Relaxed structures: Rb2TeS2

Biaxial strain was applied to Rb2TeS2 in the (001) plane. Positive strain is tensile. Indices refer to the conventional cell of the ordered crystal (Cmc21). The atoms and the rest of the lattice relaxed, so that the only stress is the imposed one.

Rb2TeS2 (Cmc21), relaxed in PBEsol (our DFT code):
{"group": "Cmc2_1", "cell": {"a": 7.504, "b": 10.729, "c": 7.629}, "sites": [["Rb", "4a", 0, 0.0732, 0.9991], ["Rb", "4a", 0, 0.3998, 0.81], ["S", "8b", 0.2451, 0.3342, 0.1665], ["Te", "4a", 0, 0.276, 0.3634]]}

Rb2TeS2 (Cmc21), relaxed in LDA (CP2K):
{"group": "Cmc2_1", "cell": {"a": 7.407, "b": 10.544, "c": 7.481}, "sites": [["Rb", "4a", 0, 0.0745, 0.9983], ["Rb", "4a", 0, 0.4011, 0.8111], ["S", "8b", 0.2488, 0.3359, 0.1634], ["Te", "4a", 0, 0.2731, 0.3694]]}

Rb2TeS2 (Cmc21), +1% biaxial strain in the (001) plane, relaxed in r2SCAN (our DFT code):
{"group": "Cmc2_1", "cell": {"a": 7.798, "b": 10.907, "c": 7.869}, "sites": [["Rb", "4a", 0, 0.0702, 0.0007], ["Rb", "4a", 0, 0.3929, 0.8072], ["S", "8b", 0.2379, 0.3411, 0.1721], ["Te", "4a", 0, 0.2825, 0.3533]]}

Rb2TeS2 (Cmc21), +1% biaxial strain in the (001) plane, relaxed in PBEsol (our DFT code):
{"group": "Cmc2_1", "cell": {"a": 7.579, "b": 10.836, "c": 7.593}, "sites": [["Rb", "4a", 0, 0.073, 0.0012], ["Rb", "4a", 0, 0.3996, 0.1897], ["S", "8b", 0.244, 0.3343, 0.8332], ["Te", "4a", 0, 0.2767, 0.6371]]}

Rb2TeS2 (Cmc21), +1% biaxial strain in the (001) plane, relaxed in LDA (CP2K):
{"group": "Cmc2_1", "cell": {"a": 7.481, "b": 10.651, "c": 7.438}, "sites": [["Rb", "4a", 0, 0.074, 0.998], ["Rb", "4a", 0, 0.401, 0.8114], ["S", "8b", 0.2479, 0.3359, 0.1636], ["Te", "4a", 0, 0.2738, 0.369]]}

Rb2TeS2 (Cmc21), +2% biaxial strain in the (001) plane, relaxed in r2SCAN (our DFT code):
{"group": "Cmc2_1", "cell": {"a": 7.875, "b": 11.015, "c": 7.828}, "sites": [["Rb", "4a", 0, 0.0702, 0.9996], ["Rb", "4a", 0, 0.3929, 0.1926], ["S", "8b", 0.2367, 0.3414, 0.8277], ["Te", "4a", 0, 0.2831, 0.647]]}

Rb2TeS2 (Cmc21), +2% biaxial strain in the (001) plane, relaxed in PBEsol (our DFT code):
{"group": "Cmc2_1", "cell": {"a": 7.654, "b": 10.943, "c": 7.56}, "sites": [["Rb", "4a", 0, 0.0731, 0.9984], ["Rb", "4a", 0, 0.3993, 0.8106], ["S", "8b", 0.2429, 0.3345, 0.1671], ["Te", "4a", 0, 0.2773, 0.3624]]}

Rb2TeS2 (Cmc21), +2% biaxial strain in the (001) plane, relaxed in LDA (CP2K):
{"group": "Cmc2_1", "cell": {"a": 7.555, "b": 10.757, "c": 7.402}, "sites": [["Rb", "4a", 0, 0.0735, 0.9978], ["Rb", "4a", 0, 0.4008, 0.8117], ["S", "8b", 0.2471, 0.3359, 0.1639], ["Te", "4a", 0, 0.2746, 0.3681]]}

Rb2TeS2 (Cmc21), +3% biaxial strain in the (001) plane, relaxed in r2SCAN (our DFT code):
{"group": "Cmc2_1", "cell": {"a": 7.952, "b": 11.123, "c": 7.793}, "sites": [["Rb", "4a", 0, 0.07, 0], ["Rb", "4a", 0, 0.3927, 0.1923], ["S", "8b", 0.2355, 0.3422, 0.8273], ["Te", "4a", 0, 0.2839, 0.6476]]}

Rb2TeS2 (Cmc21), +3% biaxial strain in the (001) plane, relaxed in PBEsol (our DFT code):
{"group": "Cmc2_1", "cell": {"a": 7.729, "b": 11.051, "c": 7.528}, "sites": [["Rb", "4a", 0, 0.0734, 0.0021], ["Rb", "4a", 0, 0.3992, 0.189], ["S", "8b", 0.2416, 0.3347, 0.8326], ["Te", "4a", 0, 0.278, 0.6382]]}

Rb2TeS2 (Cmc21), +3% biaxial strain in the (001) plane, relaxed in LDA (CP2K):
{"group": "Cmc2_1", "cell": {"a": 7.629, "b": 10.862, "c": 7.363}, "sites": [["Rb", "4a", 0, 0.0734, 0.0025], ["Rb", "4a", 0, 0.4007, 0.1879], ["S", "8b", 0.2461, 0.336, 0.8358], ["Te", "4a", 0, 0.2751, 0.6325]]}

Rb2TeS2 (Cmc21), +3% biaxial strain in the (001) plane, other dimensions held, relaxed in r2SCAN (our DFT code):
{"group": "Cmc2_1", "cell": {"a": 7.952, "b": 11.123, "c": 7.908}, "sites": [["Rb", "4a", 0, 0.0703, 0.9996], ["Rb", "4a", 0, 0.392, 0.1927], ["S", "8b", 0.2354, 0.3422, 0.8265], ["Te", "4a", 0, 0.2845, 0.6492]]}

Rb2TeS2 (Cmc21), +3% biaxial strain in the (001) plane, other dimensions held, relaxed in PBEsol (our DFT code):
{"group": "Cmc2_1", "cell": {"a": 7.729, "b": 11.051, "c": 7.63}, "sites": [["Rb", "4a", 0, 0.0738, 0.0018], ["Rb", "4a", 0, 0.3982, 0.1893], ["S", "8b", 0.2414, 0.3346, 0.8318], ["Te", "4a", 0, 0.2788, 0.6399]]}

Rb2TeS2 (Cmc21), +3% biaxial strain in the (001) plane, other dimensions held, relaxed in LDA (CP2K):
{"group": "Cmc2_1", "cell": {"a": 7.629, "b": 10.862, "c": 7.481}, "sites": [["Rb", "4a", 0, 0.0738, 0.0023], ["Rb", "4a", 0, 0.3994, 0.1879], ["S", "8b", 0.2458, 0.3356, 0.8349], ["Te", "4a", 0, 0.2762, 0.6345]]}
